Relaxed surfaces of Y2B3C2 (Cmmm)

Miller indices refer to the conventional cell with roughly a = 3.4 Å, b = 13.8 Å, c = 3.6 Å. A slab's termination, or an adsorbate's site, needn't be the most stable one. Unless it was free, the lattice is the bulk crystal's, which may come from another functional.

A (010) slab with B2Y2 beyond the crystal's formula (B5C2Y4), relaxed in r2SCAN:
11
Lattice="3.3946 0 0 0 3.6432 0 0 0 25.2715" pbc="T T F"
Y 0 0 7.779
B 1.697 1.822 8.785
B 0 1.822 9.662
Y 1.697 0 10.784
C 0 1.822 11.199
B 0 1.822 12.636
C 0 1.822 14.072
Y 1.697 0 14.488
B 0 1.822 15.61
B 1.697 1.822 16.486
Y 0 0 17.492

A (010) slab with BC2Y2 beyond the crystal's formula (B4C4Y4), relaxed in r2SCAN:
12
Lattice="3.3946 0 0 0 3.6432 0 0 0 25.8778" pbc="T T F"
Y 0 0 7.858
C 1.697 1.822 8.025
B 1.697 1.822 9.502
C 1.697 1.822 10.945
Y 0 0 11.394
B 1.697 1.822 12.484
B 0 1.822 13.394
Y 1.697 0 14.484
C 0 1.822 14.932
B 0 1.822 16.376
C 0 1.822 17.853
Y 1.697 0 18.02

A (010) slab with BY2 beyond the crystal's formula (B10C6Y8), relaxed in r2SCAN:
24
Lattice="3.6432 0 0 0 6.7892 0 0 0 26.1299" pbc="T T F"
C 1.822 0 7.648
Y 0 1.641 8.012
Y 0 5.148 8.012
B 1.822 0 9.171
B 1.822 3.395 9.196
B 1.822 1.736 10.091
B 1.822 5.053 10.091
Y 0 0 11.206
Y 0 3.395 11.176
C 1.822 1.699 11.63
C 1.822 5.091 11.63
B 1.822 1.727 13.065
B 1.822 5.062 13.065
C 1.822 1.699 14.5
C 1.822 5.091 14.5
Y 0 0 14.924
Y 0 3.395 14.954
B 1.822 1.736 16.039
B 1.822 5.053 16.039
B 1.822 3.395 16.934
B 1.822 0 16.959
Y 0 1.641 18.118
Y 0 5.148 18.118
C 1.822 0 18.481
